Relaxed structures from a DFT study of the reaction O-H* + Ti(NMe2)4 → O-Ti(NMe2)3* + HNMe2 (first ligand exchange) on amorphous InGaZnO4 with 6.9 OH per nm²

They can include metastable forms and reference structures, such as a clean host or a free molecule. Learned potentials proposed many of the starting structures, and made any amorphous part.

A slab (C8Ga12H38In12N4O55TiZn12), relaxed in r2SCAN+rVV10 with the first 49 atoms held:
142
Lattice="10.829 0 0 0.3179 10.7511 0 0 0 30" pbc="T T F"
H 6.159 1.301 6.038
H 9.985 6.903 6
O 6.706 1.677 6.732
H 1.831 8.44 6.737
O 10.09 6.826 6.95
O 8.868 9.608 7.05
H 6.772 5.285 7.134
O 2.513 8.651 7.381
H 3.297 10.146 7.561
Zn 3.717 7.121 7.902
Zn 6.086 3.032 8.03
O 6.423 4.947 7.963
O 2.601 5.678 8.016
In 7.698 0.346 8.124
Zn 0.766 6.134 8.088
Ga 9.493 8.29 8.071
O 3.888 10.652 8.162
O 5.386 7.717 8.442
O 4.489 2.702 9.114
O 0.259 7.92 9.051
O 1.716 3.176 9.243
Zn 1.709 9.127 9.236
Ga 4.83 9.322 9.173
O 7.258 2.042 9.269
In 2.622 1.39 9.402
H 9.552 5.044 9.396
O 10.501 5.272 9.447
O 6.345 10.305 9.376
O 8.415 7.617 9.45
In 3.377 4.463 9.578
In 6.727 6.307 9.645
O 9.246 10.389 9.787
O 0.994 0.127 9.881
O 3.435 8.629 10.243
In 5.629 1.426 10.6
O 8.09 4.944 10.619
O 4.987 5.459 10.582
Ga 10.218 0.599 10.681
O 9.913 2.411 10.734
Zn 8.079 2.971 10.749
In 10.23 7.105 10.838
In 7.68 9.351 10.783
In 0.573 3.853 10.89
O 3.678 0.929 11.12
O 2.184 5.177 11.183
Zn 4.381 7.154 11.381
O 6.287 7.765 11.385
O 6.467 2.804 11.964
Zn 2.419 8.977 11.968
O 0.559 8.511 11.881
O 6.572 0.066 11.971
O 1.545 2.323 12.098
O 10.395 5.549 12.2
Zn 5.659 4.56 12.284
Ga 8.682 4.982 12.427
O 9.98 0.342 12.537
O 8.759 8.321 12.475
Ga 2.904 1.197 12.88
O 3.29 7.31 12.905
Ga 7.106 7.542 13.051
Ga 10.287 9.336 13.102
O 8.923 3.324 13.207
O 7.193 5.719 13.226
In 2.285 5.426 13.28
O 3.041 10.113 13.326
In 10.784 2.198 13.457
In 6.544 1.244 13.6
O 4.29 4.64 13.689
O 4.462 1.683 13.887
O 5.995 8.393 14.214
Zn 4.08 8.612 14.155
O 0.932 4.069 14.392
O 1.643 1.345 14.498
Ga 4.788 3.271 14.795
O 1.217 6.597 14.811
O 10.764 9.527 14.879
O 6.646 2.875 15.018
Ga 8.427 3.37 15.005
O 7.783 10.697 14.991
H 5.868 5.873 15.238
Zn 1.865 10.292 15.221
H 1.744 7.264 15.29
O 9.728 2.097 15.434
Ga 6.939 9.187 15.595
Zn 9.241 0.287 15.696
O 9.095 4.97 15.654
Ga 0.219 5.267 15.753
O 8.23 7.865 15.815
O 2.94 8.718 15.755
In 1.519 2.582 16.14
O 6.133 5.637 16.136
O 3.681 3.19 16.302
Zn 10.094 8.345 16.314
Ga 7.865 6.157 16.429
H 3.525 8.903 16.505
H 3.729 4.017 16.796
O 5.721 9.481 16.919
O 1.408 0.645 17.034
O 0.892 4.232 17.131
H 5.611 10.425 17.067
O 10.574 6.689 17.155
O 9.891 10.046 17.367
H 0.615 0.423 17.54
H 2.128 7.333 17.607
H 9.683 3.127 17.859
H 9.201 10.074 18.034
H 1.685 5.09 18.331
H 3.58 6.55 18.255
H 7.528 4.06 18.427
N 8.068 6.11 18.373
H 6.47 7.537 18.439
C 2.578 6.92 18.507
H 8.093 8.22 18.58
H 6.179 5.174 18.65
C 9.813 2.972 18.929
C 7.236 5.005 18.884
Ti 10.294 5.973 18.853
C 7.468 7.371 18.86
N 1.729 5.85 19.043
H 10.656 2.275 19.056
H 0.567 8.672 19.093
H 2.691 7.718 19.243
H 8.916 2.477 19.333
N 10.063 4.219 19.619
H 7.379 7.354 19.949
H 7.344 4.908 19.971
C 10.933 8.571 20.074
H 3.346 5.164 20.237
N 10.222 7.317 20.198
H 10.249 9.423 20.203
C 2.264 5.33 20.299
H 1.779 4.387 20.539
H 0.889 8.667 20.84
C 10.08 3.997 21.05
H 2.074 6.04 21.109
H 10.745 3.157 21.302
H 9.081 3.737 21.436
C 9.5 7.24 21.447
H 8.853 6.363 21.48
H 10.442 4.869 21.594
H 8.865 8.126 21.582
H 10.182 7.195 22.31

A slab (C8Ga12H38In12N4O55TiZn12), relaxed in r2SCAN+rVV10 with the first 49 atoms held:
142
Lattice="10.829 0 0 0.3179 10.7511 0 0 0 30" pbc="T T F"
H 6.159 1.301 6.038
H 9.985 6.903 6
O 6.706 1.677 6.732
H 1.831 8.44 6.737
O 10.09 6.826 6.95
O 8.868 9.608 7.05
H 6.772 5.285 7.134
O 2.513 8.651 7.381
H 3.297 10.146 7.561
Zn 3.717 7.121 7.902
Zn 6.086 3.032 8.03
O 6.423 4.947 7.963
O 2.601 5.678 8.016
In 7.698 0.346 8.124
Zn 0.766 6.134 8.088
Ga 9.493 8.29 8.071
O 3.888 10.652 8.162
O 5.386 7.717 8.442
O 4.489 2.702 9.114
O 0.259 7.92 9.051
O 1.716 3.176 9.243
Zn 1.709 9.127 9.236
Ga 4.83 9.322 9.173
O 7.258 2.042 9.269
In 2.622 1.39 9.402
H 9.552 5.044 9.396
O 10.501 5.272 9.447
O 6.345 10.305 9.376
O 8.415 7.617 9.45
In 3.377 4.463 9.578
In 6.727 6.307 9.645
O 9.246 10.389 9.787
O 0.994 0.127 9.881
O 3.435 8.629 10.243
In 5.629 1.426 10.6
O 8.09 4.944 10.619
O 4.987 5.459 10.582
Ga 10.218 0.599 10.681
O 9.913 2.411 10.734
Zn 8.079 2.971 10.749
In 10.23 7.105 10.838
In 7.68 9.351 10.783
In 0.573 3.853 10.89
O 3.678 0.929 11.12
O 2.184 5.177 11.183
Zn 4.381 7.154 11.381
O 6.287 7.765 11.385
O 6.467 2.804 11.964
Zn 2.419 8.977 11.968
O 0.557 8.511 11.885
O 6.573 0.066 11.98
O 1.534 2.331 12.1
O 10.394 5.538 12.196
Zn 5.671 4.561 12.288
Ga 8.677 4.987 12.432
O 9.968 0.33 12.532
O 8.759 8.319 12.483
Ga 2.882 1.2 12.874
O 3.327 7.336 12.917
Ga 7.098 7.547 13.054
Ga 10.293 9.326 13.121
O 8.91 3.302 13.171
O 7.175 5.721 13.211
In 2.327 5.435 13.255
O 3.02 10.127 13.322
In 10.754 2.172 13.435
In 6.515 1.227 13.623
O 4.289 4.639 13.686
O 4.436 1.67 13.888
O 6.016 8.403 14.241
Zn 4.097 8.659 14.163
O 0.963 4.081 14.427
O 1.614 1.375 14.5
O 1.187 6.646 14.623
Ga 4.73 3.251 14.789
O 10.75 9.577 14.895
O 6.608 2.912 15.005
Ga 8.396 3.388 14.964
H 1.662 7.331 15.122
O 7.703 10.71 15.081
Zn 1.842 10.339 15.242
O 9.694 2.12 15.43
O 9.077 5.049 15.415
H 5.919 6.009 15.435
Ga 10.983 5.362 15.609
Zn 9.189 0.305 15.723
Ga 6.952 9.146 15.671
O 2.964 8.807 15.771
O 8.306 7.892 15.904
In 1.383 2.646 16.128
O 3.566 3.273 16.269
O 6.217 5.803 16.33
Zn 10.162 8.403 16.403
Ga 8.017 6.165 16.473
H 3.541 9.038 16.513
H 3.68 4.114 16.728
H 2.648 6.172 16.828
O 1.33 0.734 17.04
O 10.745 6.707 16.992
O 0.565 4.274 17.134
O 5.781 9.195 17.067
H 5.67 8.275 17.337
O 9.857 10.104 17.41
H 0.562 0.506 17.581
H 4.15 5.882 17.755
C 3.11 6.232 17.813
H 8.276 3.574 17.878
H 9.119 10.075 18.025
H 3.131 7.284 18.098
H 10.201 2.613 18.324
H 6.76 4.375 18.322
N 8.481 5.64 18.297
C 7.835 4.333 18.528
H 2.284 4.507 18.503
H 1.226 8.227 18.451
Ti 10.786 5.577 18.601
N 2.31 5.481 18.791
H 6.751 6.695 18.961
H 8.279 7.603 19.058
C 7.825 6.619 19.182
C 10.414 2.665 19.39
C 0.84 8.281 19.469
H 11.061 9.193 19.543
H 0.456 2.023 19.597
H 7.989 4.014 19.563
N 10.666 4.03 19.814
N 10.883 7.107 19.795
H 9.561 2.227 19.931
H 3.982 5.318 20.097
C 2.912 5.557 20.125
H 7.92 6.322 20.231
H 1.691 8.41 20.156
H 2.794 6.565 20.52
H 2.412 4.858 20.79
C 10.307 7.264 21.111
H 9.688 8.172 21.159
C 10.833 4.033 21.254
H 9.677 6.419 21.382
H 0.737 3.271 21.561
H 0.351 4.994 21.622
H 9.893 3.784 21.774
H 0.257 7.369 21.884

A slab (C8Ga12H38In12N4O55TiZn12), relaxed in r2SCAN+rVV10 with the first 49 atoms held:
142
Lattice="10.829 0 0 0.3179 10.7511 0 0 0 30" pbc="T T F"
H 6.159 1.301 6.038
H 9.985 6.903 6
O 6.706 1.677 6.732
H 1.831 8.44 6.737
O 10.09 6.826 6.95
O 8.868 9.608 7.05
H 6.772 5.285 7.134
O 2.513 8.651 7.381
H 3.297 10.146 7.561
Zn 3.717 7.121 7.902
Zn 6.086 3.032 8.03
O 6.423 4.947 7.963
O 2.601 5.678 8.016
In 7.698 0.346 8.124
Zn 0.766 6.134 8.088
Ga 9.493 8.29 8.071
O 3.888 10.652 8.162
O 5.386 7.717 8.442
O 4.489 2.702 9.114
O 0.259 7.92 9.051
O 1.716 3.176 9.243
Zn 1.709 9.127 9.236
Ga 4.83 9.322 9.173
O 7.258 2.042 9.269
In 2.622 1.39 9.402
H 9.552 5.044 9.396
O 10.501 5.272 9.447
O 6.345 10.305 9.376
O 8.415 7.617 9.45
In 3.377 4.463 9.578
In 6.727 6.307 9.645
O 9.246 10.389 9.787
O 0.994 0.127 9.881
O 3.435 8.629 10.243
In 5.629 1.426 10.6
O 8.09 4.944 10.619
O 4.987 5.459 10.582
Ga 10.218 0.599 10.681
O 9.913 2.411 10.734
Zn 8.079 2.971 10.749
In 10.23 7.105 10.838
In 7.68 9.351 10.783
In 0.573 3.853 10.89
O 3.678 0.929 11.12
O 2.184 5.177 11.183
Zn 4.381 7.154 11.381
O 6.287 7.765 11.385
O 6.467 2.804 11.964
Zn 2.419 8.977 11.968
O 0.563 8.504 11.88
O 6.575 0.066 11.979
O 1.543 2.354 12.112
O 10.405 5.547 12.207
Zn 5.67 4.56 12.271
Ga 8.685 4.989 12.431
O 9.977 0.33 12.531
O 8.761 8.317 12.471
Ga 2.898 1.197 12.872
O 3.297 7.317 12.908
Ga 7.103 7.549 13.052
Ga 10.29 9.324 13.104
O 8.927 3.312 13.169
O 7.186 5.724 13.211
In 2.295 5.432 13.278
O 3.06 10.112 13.311
In 10.764 2.176 13.448
In 6.503 1.207 13.632
O 4.289 4.653 13.668
O 4.438 1.701 13.895
O 6.009 8.417 14.215
Zn 4.092 8.624 14.156
O 1.628 1.324 14.46
O 0.956 4.056 14.486
Ga 4.798 3.297 14.777
O 1.231 6.593 14.791
O 10.748 9.529 14.874
O 6.64 2.888 14.993
Ga 8.423 3.364 14.966
O 7.697 10.694 15.096
H 5.874 5.948 15.221
Zn 1.837 10.293 15.221
H 1.75 7.277 15.257
O 9.702 2.085 15.409
O 9.09 5.007 15.486
Zn 9.194 0.279 15.713
Ga 10.984 5.324 15.729
O 2.92 8.731 15.735
Ga 6.923 9.136 15.67
O 8.262 7.863 15.876
In 1.593 2.587 16.081
O 6.128 5.728 16.126
O 3.683 3.26 16.287
Ga 7.904 6.138 16.427
Zn 10.129 8.353 16.363
H 3.445 8.923 16.524
H 3.787 4.062 16.813
O 1.445 0.701 17.013
O 10.51 6.634 17.111
O 5.749 9.15 17.06
O 0.802 4.189 17.16
H 5.575 8.224 17.272
O 10.004 10.08 17.351
H 0.652 0.486 17.524
H 1.862 7.304 17.489
H 7.115 3.799 17.711
H 8.894 3.656 17.791
H 3.254 6.263 17.827
H 1.222 4.746 17.918
H 9.39 10.108 18.088
C 8.018 4.117 18.253
N 8.145 5.593 18.269
C 2.406 6.804 18.284
H 6.091 5.647 18.823
H 2.843 7.578 18.933
H 0.166 3.062 19.05
N 1.53 5.92 19.039
Ti 10.328 6.092 18.968
H 6.944 7.178 19.025
H 8.457 8.553 18.967
C 7.048 6.097 19.115
H 7.947 3.738 19.275
H 3.121 4.7 19.742
C 8.974 8.628 19.925
C 10.541 3.218 20.026
H 9.427 9.628 20.009
H 9.676 2.54 20.11
C 2.296 5.324 20.121
N 9.981 7.604 20.065
N 10.153 4.599 20.216
H 7.233 5.855 20.167
H 2.762 6.099 20.749
H 8.212 8.557 20.716
H 0.431 2.897 20.796
H 1.661 4.71 20.755
H 0.561 8.772 21.116
C 10.814 7.843 21.228
H 0.685 7.024 21.382
C 9.54 4.749 21.521
H 8.667 4.084 21.629
H 9.205 5.771 21.688
H 10.201 7.94 22.136
H 10.241 4.477 22.326

A slab (C8Ga12H38In12N4O55TiZn12), relaxed in r2SCAN+rVV10 with the first 49 atoms held:
142
Lattice="10.829 0 0 0.3179 10.7511 0 0 0 30" pbc="T T F"
H 6.159 1.301 6.038
H 9.985 6.903 6
O 6.706 1.677 6.732
H 1.832 8.44 6.737
O 10.09 6.826 6.95
O 8.868 9.608 7.05
H 6.772 5.285 7.134
O 2.513 8.651 7.381
H 3.297 10.146 7.561
Zn 3.717 7.121 7.902
Zn 6.086 3.032 8.03
O 6.423 4.947 7.963
O 2.601 5.678 8.016
In 7.698 0.346 8.124
Zn 0.766 6.134 8.088
Ga 9.493 8.29 8.071
O 3.888 10.652 8.162
O 5.386 7.717 8.442
O 4.489 2.702 9.114
O 0.259 7.92 9.051
O 1.716 3.176 9.243
Zn 1.709 9.127 9.236
Ga 4.83 9.322 9.173
O 7.258 2.042 9.269
In 2.622 1.39 9.402
H 9.552 5.044 9.396
O 10.501 5.272 9.447
O 8.415 7.617 9.45
O 6.345 10.305 9.376
In 3.377 4.463 9.578
In 6.727 6.307 9.645
O 9.246 10.39 9.787
O 0.994 0.127 9.881
O 3.435 8.628 10.243
In 5.629 1.426 10.6
O 8.09 4.944 10.619
O 4.987 5.459 10.582
Ga 10.218 0.599 10.681
O 9.913 2.411 10.734
Zn 8.079 2.971 10.749
In 10.23 7.105 10.838
In 7.68 9.351 10.783
In 0.573 3.853 10.89
O 3.678 0.929 11.12
O 2.184 5.177 11.183
Zn 4.381 7.154 11.381
O 6.286 7.765 11.385
O 6.467 2.804 11.964
Zn 2.419 8.978 11.968
O 0.565 8.504 11.883
O 6.579 0.071 11.97
O 1.531 2.357 12.125
O 10.396 5.54 12.212
Zn 5.678 4.571 12.273
Ga 8.674 4.978 12.442
O 8.763 8.331 12.448
O 9.973 0.354 12.527
Ga 2.896 1.196 12.86
O 3.316 7.32 12.917
Ga 7.115 7.552 13.09
Ga 10.28 9.348 13.08
O 8.915 3.314 13.22
O 7.175 5.723 13.219
In 2.304 5.427 13.265
O 3.033 10.111 13.328
In 10.763 2.194 13.481
In 6.549 1.258 13.591
O 4.224 4.531 13.569
O 4.454 1.61 13.884
Zn 4.102 8.638 14.147
O 6.01 8.49 14.23
O 1.657 1.362 14.472
O 1 4.065 14.535
Ga 4.718 3.223 14.736
O 1.302 6.603 14.798
O 10.816 9.63 14.825
O 7.45 0.024 15.045
O 6.591 2.947 14.967
Ga 8.385 3.351 15.031
H 1.835 7.302 15.233
Zn 1.886 10.327 15.188
O 9.718 2.108 15.442
O 8.396 7.867 15.434
O 9.13 4.93 15.563
H 3.978 6.044 15.638
Ga 7.093 9.167 15.574
Ga 0.235 5.339 15.745
O 2.878 8.704 15.718
Zn 9.243 0.311 15.75
H 5.655 5.496 15.774
In 1.667 2.6 16.111
Zn 10.322 8.41 16.224
O 3.711 3.229 16.288
C 4.861 6.043 16.292
H 5.192 7.084 16.393
Ga 8.548 6.38 16.514
H 3.263 8.704 16.6
H 3.935 4.022 16.901
O 1.476 0.709 17.027
O 10.355 6.675 16.961
O 0.985 4.281 17.184
H 7.713 1.649 17.29
O 6.401 9.026 17.261
O 9.948 10.009 17.351
H 0.709 0.507 17.579
N 4.553 5.451 17.583
H 6.034 2.032 17.666
H 2.615 6.317 17.67
H 6.144 9.862 17.661
O 7.267 6.312 17.806
H 9.467 3.148 17.94
H 6.893 7.21 17.903
C 7.057 2.138 18.028
H 0.486 4.294 18.005
H 9.255 9.925 18.011
N 7.41 3.537 18.19
C 3.547 6.274 18.25
H 3.908 7.305 18.392
C 8.782 3.643 18.647
H 2.982 3.728 18.739
H 9.087 4.69 18.744
Ti 6.02 4.808 18.809
H 7.163 1.572 18.97
H 3.412 2.064 19.171
H 3.304 5.872 19.235
C 3.481 3.117 19.489
H 8.933 3.161 19.629
N 4.847 3.535 19.674
H 8.298 6.482 19.954
H 2.91 3.203 20.429
N 6.325 5.876 20.395
H 5.39 1.734 20.643
C 7.52 6.64 20.697
H 7.309 7.721 20.737
C 5.441 2.822 20.791
H 6.49 3.098 20.92
H 4.469 5.447 21.28
C 5.362 6.042 21.465
H 5.058 7.095 21.564
H 4.917 3.045 21.733
H 7.923 6.358 21.681
H 5.784 5.74 22.436

A slab (C6Ga12H31In12N3O55TiZn12), relaxed in r2SCAN+rVV10 with the first 49 atoms held:
132
Lattice="10.829 0 0 0.3179 10.7511 0 0 0 30" pbc="T T F"
H 6.159 1.301 6.038
H 9.985 6.903 6
O 6.706 1.677 6.732
H 1.831 8.44 6.737
O 10.09 6.826 6.95
O 8.868 9.608 7.05
H 6.772 5.285 7.134
O 2.513 8.651 7.381
H 3.297 10.146 7.561
Zn 3.717 7.121 7.902
Zn 6.086 3.032 8.03
O 6.423 4.947 7.963
O 2.601 5.678 8.016
In 7.698 0.346 8.124
Zn 0.766 6.134 8.088
Ga 9.493 8.29 8.071
O 3.888 10.652 8.162
O 5.386 7.717 8.442
O 4.489 2.702 9.114
O 0.259 7.92 9.051
O 1.716 3.176 9.243
Zn 1.709 9.127 9.236
Ga 4.83 9.322 9.173
O 7.258 2.042 9.269
In 2.622 1.39 9.402
H 9.552 5.044 9.396
O 10.501 5.272 9.447
O 6.345 10.305 9.376
O 8.415 7.617 9.45
In 3.377 4.463 9.578
In 6.727 6.307 9.645
O 9.246 10.389 9.787
O 0.994 0.127 9.881
O 3.435 8.629 10.243
In 5.629 1.426 10.6
O 8.09 4.944 10.619
O 4.987 5.459 10.582
Ga 10.218 0.599 10.681
O 9.913 2.411 10.734
Zn 8.079 2.971 10.749
In 10.23 7.105 10.838
In 7.68 9.351 10.783
In 0.573 3.853 10.89
O 3.678 0.929 11.12
O 2.184 5.177 11.183
Zn 4.381 7.154 11.381
O 6.287 7.765 11.385
O 6.467 2.804 11.964
Zn 2.419 8.977 11.968
O 0.556 8.509 11.888
O 6.583 0.073 11.973
O 1.534 2.356 12.121
O 10.401 5.547 12.211
Zn 5.676 4.567 12.276
Ga 8.679 4.991 12.433
O 9.97 0.346 12.529
O 8.752 8.319 12.491
Ga 2.894 1.189 12.865
O 3.316 7.322 12.912
Ga 7.085 7.541 13.067
Ga 10.278 9.344 13.1
O 8.914 3.318 13.188
O 7.177 5.718 13.214
In 2.316 5.427 13.27
O 3.046 10.108 13.32
In 10.759 2.189 13.469
In 6.549 1.257 13.604
O 4.246 4.56 13.598
O 4.456 1.627 13.885
O 6.015 8.42 14.245
Zn 4.097 8.633 14.165
O 1.634 1.337 14.463
O 0.988 4.065 14.518
Ga 4.721 3.232 14.752
O 1.335 6.59 14.812
O 10.771 9.6 14.861
O 6.603 2.958 15.004
Ga 8.403 3.397 14.99
O 7.742 10.744 15.05
Zn 1.875 10.308 15.212
H 1.837 7.297 15.269
O 9.698 2.12 15.421
O 9.115 5.006 15.505
Zn 9.208 0.319 15.732
Ga 0.217 5.355 15.723
H 4.027 6.187 15.724
O 2.898 8.717 15.742
Ga 6.916 9.213 15.661
H 5.689 5.617 15.869
O 8.236 7.982 15.995
In 1.633 2.593 16.093
O 3.666 3.249 16.272
C 4.88 6.116 16.412
Zn 10.237 8.469 16.354
H 3.437 8.862 16.532
Ga 8.57 6.327 16.713
H 5.202 7.137 16.65
H 3.915 4.034 16.9
O 5.642 9.472 16.938
O 1.485 0.714 17.034
O 10.394 6.685 16.973
O 0.875 4.233 17.161
H 5.577 10.396 17.198
H 7.173 1.485 17.278
O 10.028 10.149 17.399
H 0.687 0.498 17.537
N 4.511 5.378 17.624
H 2.548 6.17 17.646
H 4.739 1.555 17.946
H 8.271 2.693 17.98
H 0.437 4.299 18.013
O 7.53 5.607 17.974
H 9.366 10.103 18.095
C 7.397 2.069 18.186
C 3.421 6.077 18.302
N 6.269 2.878 18.574
H 3.718 7.092 18.602
Ti 6.11 4.77 18.651
C 5.084 2.093 18.842
H 7.672 1.36 18.982
H 4.252 2.734 19.154
H 3.116 5.53 19.196
H 5.261 1.362 19.645
H 6.088 7.258 19.792
N 5.78 5.281 20.446
C 5.886 6.702 20.713
H 4.952 7.097 21.139
H 5.471 3.441 21.387
H 6.697 6.921 21.422
C 5.516 4.503 21.63
H 4.562 4.793 22.094
H 6.301 4.645 22.387

A slab (C6Ga12H31In12N3O55TiZn12), relaxed in r2SCAN+rVV10 with the first 49 atoms held:
132
Lattice="10.829 0 0 0.3179 10.7511 0 0 0 30" pbc="T T F"
H 6.159 1.301 6.038
H 9.985 6.903 6
O 6.706 1.677 6.732
H 1.831 8.44 6.737
O 10.09 6.826 6.95
O 8.868 9.608 7.05
H 6.772 5.285 7.134
O 2.513 8.651 7.381
H 3.297 10.146 7.561
Zn 3.717 7.121 7.902
Zn 6.086 3.032 8.03
O 6.423 4.947 7.963
O 2.601 5.678 8.016
In 7.698 0.346 8.124
Zn 0.766 6.134 8.088
Ga 9.493 8.29 8.071
O 3.888 10.652 8.162
O 5.386 7.717 8.442
O 4.489 2.702 9.114
O 0.259 7.92 9.051
O 1.716 3.176 9.243
Zn 1.709 9.127 9.236
Ga 4.83 9.322 9.173
O 7.258 2.042 9.269
In 2.622 1.39 9.402
H 9.552 5.044 9.396
O 10.501 5.272 9.447
O 6.345 10.305 9.376
O 8.415 7.617 9.45
In 3.377 4.463 9.578
In 6.727 6.307 9.645
O 9.246 10.389 9.787
O 0.994 0.127 9.881
O 3.435 8.629 10.243
In 5.629 1.426 10.6
O 8.09 4.944 10.619
O 4.987 5.459 10.582
Ga 10.218 0.599 10.681
O 9.913 2.411 10.734
Zn 8.079 2.971 10.749
In 10.23 7.105 10.838
In 7.68 9.351 10.783
In 0.573 3.853 10.89
O 3.678 0.929 11.12
O 2.184 5.177 11.183
Zn 4.381 7.154 11.381
O 6.287 7.765 11.385
O 6.467 2.804 11.964
Zn 2.419 8.977 11.968
O 0.558 8.507 11.889
O 6.587 0.077 11.966
O 1.539 2.355 12.104
O 10.395 5.537 12.207
Zn 5.67 4.567 12.297
Ga 8.674 4.984 12.44
O 9.961 0.341 12.522
O 8.752 8.316 12.471
Ga 2.896 1.192 12.861
O 3.331 7.327 12.922
Ga 7.09 7.545 13.077
Ga 10.264 9.336 13.091
O 8.901 3.302 13.196
O 7.172 5.719 13.216
In 2.331 5.43 13.272
O 3.048 10.108 13.318
In 10.747 2.184 13.425
In 6.558 1.26 13.596
O 4.263 4.575 13.666
O 4.463 1.631 13.865
O 6.014 8.475 14.227
Zn 4.096 8.651 14.179
O 1.622 1.334 14.435
O 0.995 4.073 14.508
Ga 4.725 3.205 14.776
O 1.341 6.611 14.787
O 10.767 9.607 14.842
O 6.613 2.94 15.017
Ga 8.414 3.391 15.011
O 7.786 10.744 15.006
H 1.846 7.325 15.237
Zn 1.845 10.3 15.164
O 9.749 2.134 15.44
O 9.17 4.979 15.493
Ga 7.026 9.192 15.615
Zn 9.226 0.331 15.725
Ga 0.251 5.377 15.716
O 8.329 7.898 15.728
O 2.862 8.724 15.735
H 5.133 6.845 15.766
In 1.455 2.559 16.074
H 3.713 5.866 16.168
O 3.601 3.049 16.273
H 5.37 5.197 16.321
Zn 10.256 8.442 16.307
C 4.748 6.1 16.463
H 3.193 8.848 16.643
Ga 8.578 6.317 16.654
H 3.722 3.745 16.929
O 1.277 0.683 16.987
O 10.408 6.679 16.969
O 6.026 9.295 17.106
O 0.996 4.296 17.173
O 9.935 10.098 17.379
H 0.469 0.451 17.469
N 4.828 6.556 17.831
O 7.55 5.62 17.924
H 0.483 4.353 17.984
H 6.696 6.079 18.024
H 9.251 10.053 18.054
Ti 5.197 8.366 18.394
H 2.11 7.5 18.539
H 1.388 9.118 18.491
H 3.339 5.255 18.574
H 5.01 4.629 18.687
H 2.605 0.359 18.783
C 4.388 5.535 18.762
N 3.474 9.069 18.803
H 8.021 8.365 18.942
C 2.159 8.499 18.976
H 4.3 0.046 19.174
C 3.594 10.427 19.313
H 4.454 5.893 19.792
N 6.218 8.305 20.01
C 7.664 8.347 19.976
H 1.886 8.424 20.04
H 8.108 7.46 20.448
H 3.375 10.465 20.39
H 8.056 9.238 20.494
H 4.606 8.253 21.344
C 5.698 8.255 21.356
H 6.035 7.351 21.885
H 6.028 9.121 21.95

A slab (C6Ga12H31In12N3O55TiZn12), relaxed in r2SCAN+rVV10 with the first 49 atoms held:
132
Lattice="10.829 0 0 0.3179 10.7511 0 0 0 30" pbc="T T F"
H 6.159 1.301 6.038
H 9.985 6.903 6
O 6.706 1.677 6.732
H 1.831 8.44 6.737
O 10.09 6.826 6.95
O 8.868 9.608 7.05
H 6.772 5.285 7.134
O 2.513 8.651 7.381
H 3.297 10.146 7.561
Zn 3.717 7.121 7.902
Zn 6.086 3.032 8.03
O 6.423 4.947 7.963
O 2.601 5.678 8.016
In 7.698 0.346 8.124
Zn 0.766 6.134 8.088
Ga 9.493 8.29 8.071
O 3.888 10.652 8.162
O 5.386 7.717 8.442
O 4.489 2.702 9.114
O 0.259 7.92 9.051
O 1.716 3.176 9.243
Zn 1.709 9.127 9.236
Ga 4.83 9.322 9.173
O 7.258 2.042 9.269
In 2.622 1.39 9.402
H 9.552 5.044 9.396
O 10.501 5.272 9.447
O 6.345 10.305 9.376
O 8.415 7.617 9.45
In 3.377 4.463 9.578
In 6.727 6.307 9.645
O 9.246 10.389 9.787
O 0.994 0.127 9.881
O 3.435 8.629 10.243
In 5.629 1.426 10.6
O 8.09 4.944 10.619
O 4.987 5.459 10.582
Ga 10.218 0.599 10.681
O 9.913 2.411 10.734
Zn 8.079 2.971 10.749
In 10.23 7.105 10.838
In 7.68 9.351 10.783
In 0.573 3.853 10.89
O 3.678 0.929 11.12
O 2.184 5.177 11.183
Zn 4.381 7.154 11.381
O 6.287 7.765 11.385
O 6.467 2.804 11.964
Zn 2.419 8.977 11.968
O 0.557 8.511 11.885
O 6.587 0.074 11.972
O 1.532 2.359 12.125
O 10.401 5.546 12.211
Zn 5.674 4.567 12.281
Ga 8.679 4.988 12.432
O 9.965 0.35 12.527
O 8.756 8.318 12.483
Ga 2.892 1.188 12.864
O 3.312 7.319 12.909
Ga 7.092 7.537 13.066
Ga 10.279 9.347 13.095
O 8.918 3.331 13.214
O 7.18 5.714 13.216
In 2.311 5.425 13.272
O 3.046 10.106 13.322
In 10.757 2.19 13.475
In 6.553 1.257 13.602
O 4.24 4.555 13.604
O 4.458 1.621 13.876
O 6.015 8.414 14.235
Zn 4.1 8.623 14.165
O 1.638 1.339 14.464
O 0.972 4.061 14.533
Ga 4.717 3.22 14.749
O 1.353 6.573 14.827
O 10.785 9.613 14.849
O 6.599 2.958 14.994
Ga 8.399 3.399 15.018
O 7.736 10.746 15.053
Zn 1.889 10.304 15.207
H 1.859 7.281 15.28
O 9.695 2.114 15.429
O 9.099 4.987 15.603
Ga 6.924 9.201 15.65
Zn 9.203 0.311 15.73
Ga 0.22 5.351 15.747
O 2.901 8.7 15.741
H 4.075 6.069 15.804
H 5.767 5.577 15.893
O 8.274 7.99 15.925
In 1.615 2.582 16.103
O 3.669 3.203 16.279
Zn 10.272 8.477 16.335
C 4.951 6.032 16.467
H 3.451 8.839 16.525
H 5.231 7.065 16.709
Ga 8.593 6.378 16.75
H 3.969 3.934 16.932
O 5.624 9.417 16.908
O 1.477 0.698 17.03
O 10.427 6.705 16.973
H 6.604 1.298 17.157
O 0.89 4.228 17.182
H 5.539 10.334 17.185
O 10.034 10.146 17.396
H 0.681 0.472 17.532
N 4.655 5.263 17.681
H 2.659 5.966 17.766
H 5.13 1.986 17.853
H 8.833 2.263 17.862
H 0.423 4.262 18.02
C 6.178 1.76 18.062
O 7.569 5.914 18.133
H 9.376 10.086 18.094
N 6.902 2.957 18.42
C 3.552 5.904 18.399
Ti 6.307 4.752 18.647
C 8.294 2.684 18.726
H 3.812 6.929 18.7
H 6.218 1.017 18.875
H 8.806 3.602 19.026
H 3.301 5.334 19.293
H 8.384 1.965 19.555
H 5.993 7.043 20.148
N 5.927 4.97 20.491
C 5.849 6.336 20.97
H 5.885 2.987 21.144
H 4.871 6.544 21.425
C 5.803 3.996 21.548
H 6.621 6.541 21.725
H 4.832 4.085 22.058
H 6.582 4.128 22.312
